Relaxed point defects in LuLiO2 (I41/amd)

Each is one defect in a periodic cell, named by the atoms that it adds and removes. Nearby atoms may have rearranged, and its site needn't be the most stable one. Unless it was free, the lattice is the bulk crystal's, which may come from another functional.

F in place of one O atom (FLi18Lu18O35, charge -1), loosely relaxed in r2SCAN:
72
Lattice="0 0 -9.9824 -6.5328 -6.5328 -4.9912 -6.5328 6.5328 -4.9912" pbc="T T T"
Li -10.742 -0.003 -17.237
F -12.514 0.002 -16.383
O -8.7 -2.294 -15.253
O -8.7 2.275 -15.252
Lu -10.881 -2.158 -14.99
Lu -6.539 -2.233 -14.954
Li -8.638 0.016 -15.013
Lu -10.884 2.155 -14.991
Lu -6.537 2.234 -14.955
O -6.569 0 -14.78
O -6.496 -4.39 -14.743
O -10.551 -0.002 -14.696
O -6.497 4.39 -14.746
O -6.546 -2.23 -12.725
O -6.546 2.231 -12.726
Lu -6.544 -4.551 -12.477
Li -8.651 -2.233 -12.465
Li -4.424 -2.246 -12.469
Lu -10.844 -0.001 -12.517
Lu -6.543 0 -12.516
Li -8.649 2.224 -12.463
Li -4.423 2.238 -12.466
Lu -6.543 4.548 -12.477
O -4.392 0.003 -12.267
O -4.36 -4.352 -12.236
O -8.714 -4.33 -12.219
O -8.685 0.006 -12.206
O -8.715 4.336 -12.22
O -4.359 4.356 -12.236
O -2.206 -0.003 -10.399
O -10.903 -0.002 -10.313
O -6.536 -0.005 -10.269
O -6.551 -4.246 -10.107
Li -6.532 -2.209 -10.059
Li -6.53 2.211 -10.056
O -6.549 4.245 -10.116
Li -2.188 -2.158 -10.018
Li -10.932 -2.108 -9.984
Lu -8.718 0 -9.981
Lu -4.361 -0.001 -10.009
Li -10.933 2.118 -9.986
Li -2.187 2.162 -10.017
O -4.332 -2.177 -9.759
O -4.337 2.173 -9.759
O -8.759 -2.162 -9.748
O -8.753 2.161 -9.748
Li -6.533 -4.383 -7.77
O -4.369 -4.355 -7.764
Li -6.53 4.371 -7.754
O -4.365 4.353 -7.762
O -8.709 0 -7.697
O -4.341 -0.001 -7.735
Lu -8.704 -2.196 -7.501
Lu -4.377 -2.197 -7.513
Lu -8.704 2.194 -7.502
Lu -4.375 2.193 -7.513
Li -6.551 -0.006 -7.367
Li -2.354 -0.008 -7.411
O -6.538 -2.147 -7.252
O -6.537 2.162 -7.253
O -4.377 -2.19 -5.268
O -4.377 2.173 -5.269
Li -4.379 0.006 -5.072
Lu -2.207 -2.208 -5.014
Lu -2.207 2.206 -5.014
O -2.242 -0.001 -4.842
Li -0.134 -0.003 -4.71
O -2.21 -2.178 -2.788
O -2.208 2.177 -2.789
Lu -2.234 -0.001 -2.584
O -0.009 -0.002 -2.563
Lu -0.047 0.001 -0.145

F in place of one O atom (FLi18Lu18O35, charge -3), loosely relaxed in r2SCAN:
72
Lattice="0 0 -9.9824 -6.5328 -6.5328 -4.9912 -6.5328 6.5328 -4.9912" pbc="T T T"
Li -10.735 0.067 -17.713
F -11.898 -0.06 -16.303
O -8.68 -2.281 -15.311
O -8.696 2.39 -15.339
Li -8.524 -0.113 -15.206
Lu -10.855 -2.021 -15.061
Lu -10.836 2.023 -15.064
Lu -6.525 -2.267 -14.916
Lu -6.569 2.273 -14.931
O -6.541 0.004 -14.751
O -6.625 -4.409 -14.677
Li -8.718 -4.229 -14.671
O -6.493 4.406 -14.691
O -10.229 0.009 -14.528
O -6.489 -2.184 -12.666
O -6.59 2.218 -12.685
Lu -10.823 -0.003 -12.471
Lu -6.531 0.015 -12.488
Lu -6.592 -4.722 -12.441
O -8.763 -4.088 -12.383
O -8.784 4.226 -12.386
Lu -6.555 4.692 -12.442
O -4.345 -4.32 -12.343
Li -4.526 -2.338 -12.297
Li -8.512 -2.181 -12.257
Li -4.556 2.243 -12.271
Li -8.553 2.263 -12.281
O -4.336 4.222 -12.332
O -8.66 -0.057 -12.122
O -4.413 0.147 -12.122
O -10.856 0.07 -10.253
Li -6.516 -2.313 -10.192
O -2.221 -0.114 -10.249
O -6.53 0.015 -10.225
O -6.525 -4.39 -10.132
Li -6.572 2.307 -10.136
O -6.548 4.356 -10.12
Lu -8.676 -0.01 -9.955
Lu -4.388 0.016 -9.948
O -8.686 -2.216 -9.818
O -4.427 -2.218 -9.837
Li -2.214 -2.178 -9.849
O -8.659 2.207 -9.832
O -4.353 2.234 -9.798
Li -6.549 -4.587 -7.985
Li -6.557 4.561 -7.957
O -8.554 -4.397 -7.876
O -4.512 -4.401 -7.857
O -8.647 4.394 -7.856
O -4.552 4.408 -7.853
O -8.741 -0.005 -7.713
O -4.351 0.004 -7.703
Lu -8.667 -2.283 -7.563
Lu -4.45 -2.277 -7.575
Li -2.371 -0.172 -7.59
Lu -8.668 2.266 -7.573
Lu -4.417 2.286 -7.56
Li -6.543 0.003 -7.415
O -6.552 -2.023 -7.211
O -6.551 2.052 -7.234
O -4.402 -2.387 -5.351
O -4.41 2.27 -5.332
Li -4.532 0.116 -5.205
Lu -2.249 -2.039 -5.112
Li -0.177 -0.012 -5.117
Lu -2.226 2.028 -5.128
Li -4.372 -4.372 -4.852
Li -4.394 4.296 -4.766
O -2.758 -0.008 -4.576
Lu -2.276 0.01 -2.49
O -0.017 -0.004 -2.465
Lu -0.022 -0.003 -0.145

F in place of one O atom (FLi18Lu18O35, charge -2, atomic moments summing to 0.5 μB), loosely relaxed in r2SCAN:
72
Lattice="0 0 -9.9824 -6.5328 -6.5328 -4.9912 -6.5328 6.5328 -4.9912" pbc="T T T"
Li -10.757 0.02 -17.569
F -12.135 -0.036 -16.303
O -8.701 2.335 -15.267
O -8.697 -2.276 -15.249
Lu -10.893 -2.066 -15.035
Li -8.575 -0.064 -15.044
Lu -10.878 2.063 -15.04
Li -8.724 -4.303 -14.887
Lu -6.531 -2.247 -14.922
Lu -6.54 2.253 -14.944
O -6.554 0.003 -14.771
O -6.567 -4.396 -14.709
O -6.497 4.396 -14.727
O -10.367 0.002 -14.584
O -6.508 -2.203 -12.688
O -6.586 2.236 -12.714
Lu -6.575 -4.676 -12.47
Li -8.583 -2.191 -12.469
Lu -10.846 -0.005 -12.484
Lu -6.534 0.017 -12.511
Li -8.621 2.265 -12.512
Lu -6.547 4.642 -12.477
Li -4.451 -2.315 -12.411
Li -4.45 2.25 -12.394
O -4.351 -4.33 -12.295
O -8.743 -4.13 -12.257
O -4.39 0.096 -12.253
O -8.764 4.277 -12.256
O -4.343 4.274 -12.287
O -8.671 -0.041 -12.18
O -2.223 -0.076 -10.389
O -10.864 0.019 -10.293
O -6.522 0.012 -10.275
O -6.563 -4.35 -10.152
Li -6.478 -2.249 -10.224
Li -6.532 2.248 -10.139
O -6.575 4.311 -10.148
Li -2.215 -2.163 -10.04
Lu -8.688 -0.003 -9.983
Lu -4.362 0.008 -10.005
Li -10.951 2.103 -9.858
O -4.405 -2.204 -9.813
Li -10.94 -2.076 -9.831
O -4.344 2.207 -9.789
O -8.742 -2.165 -9.739
O -8.71 2.164 -9.747
Li -6.549 -4.486 -7.842
O -8.661 -4.362 -7.816
O -4.447 -4.375 -7.82
O -4.493 4.376 -7.819
Li -6.527 4.451 -7.815
O -8.724 -0.002 -7.708
O -4.345 -0.002 -7.747
Lu -4.42 -2.238 -7.551
Lu -8.683 -2.216 -7.504
Lu -8.684 2.205 -7.51
Lu -4.38 2.233 -7.543
Li -2.403 -0.161 -7.421
Li -6.529 0 -7.353
O -6.544 -2.09 -7.207
O -6.537 2.123 -7.234
O -4.393 -2.264 -5.292
O -4.388 2.172 -5.29
Li -4.4 0.053 -5.085
Lu -2.226 2.21 -5.055
Lu -2.238 -2.209 -5.042
Li -0.261 0.003 -4.919
O -2.335 -0.006 -4.818
O -2.21 -2.172 -2.81
Lu -2.237 0.004 -2.574
O -0.017 0.002 -2.519
Lu -0.048 -0.002 -0.116

F in place of one O atom (FLi18Lu18O35, atomic moments summing to 0.5 μB), loosely relaxed in r2SCAN:
72
Lattice="0 0 -9.9824 -6.5328 -6.5328 -4.9912 -6.5328 6.5328 -4.9912" pbc="T T T"
Li -10.722 -0.003 -17.1
F -12.68 0 -16.657
O -8.698 -2.279 -15.25
O -8.698 2.26 -15.249
Lu -6.538 -2.219 -14.975
Li -8.67 0.014 -15.015
Lu -6.536 2.219 -14.974
O -10.686 -0.001 -14.769
O -6.564 0 -14.764
O -6.486 -4.401 -14.705
O -6.488 4.4 -14.705
O -10.872 -2.179 -12.756
O -10.877 2.178 -12.756
O -6.549 -2.22 -12.721
O -6.547 2.22 -12.72
Lu -6.537 -4.421 -12.482
Li -8.693 -2.204 -12.455
Li -4.377 -2.209 -12.468
Lu -10.841 -0.001 -12.535
Lu -6.541 -0.001 -12.505
Li -8.691 2.193 -12.452
Li -4.377 2.202 -12.463
Lu -6.536 4.419 -12.481
O -4.383 0.003 -12.26
O -4.36 -4.35 -12.227
O -8.695 0.006 -12.222
O -4.359 4.355 -12.228
O -2.195 -0.002 -10.374
O -10.904 -0.003 -10.314
O -6.539 -0.006 -10.257
O -6.539 -4.262 -10.135
O -6.538 4.259 -10.138
Lu -4.342 -4.343 -9.993
Li -6.53 -2.183 -10.014
Li -2.194 -2.151 -10.002
Li -10.909 -2.116 -9.976
Lu -8.723 -0.001 -9.979
Lu -4.357 -0.001 -10.001
Li -10.911 2.124 -9.981
Li -6.529 2.186 -10.013
Li -2.193 2.154 -10.004
Lu -8.734 4.33 -10.001
Lu -4.34 4.341 -9.993
O -8.759 -2.164 -9.752
O -4.332 -2.166 -9.752
O -8.754 2.162 -9.752
O -4.338 2.164 -9.753
Li -6.532 -4.36 -7.775
Li -6.532 4.35 -7.767
O -8.718 0 -7.69
O -4.344 -0.001 -7.723
Lu -8.708 -2.194 -7.504
Lu -4.369 -2.188 -7.506
Lu -8.708 2.192 -7.505
Lu -4.369 2.186 -7.506
Li -6.553 -0.007 -7.403
O -6.536 -2.163 -7.259
Li -2.37 -0.004 -7.297
O -6.536 2.177 -7.258
O -2.173 -2.157 -7.234
O -2.173 2.162 -7.234
O -4.374 -2.185 -5.266
O -4.374 2.17 -5.267
Li -4.391 0.005 -5.066
Lu -2.202 2.202 -5.01
Li -0.067 -0.002 -4.859
O -2.214 -0.001 -4.846
O -2.206 -2.176 -2.788
O -2.203 2.174 -2.788
Lu -2.23 -0.001 -2.582
O -0.005 0 -2.454
Lu -0.027 0 -0.204
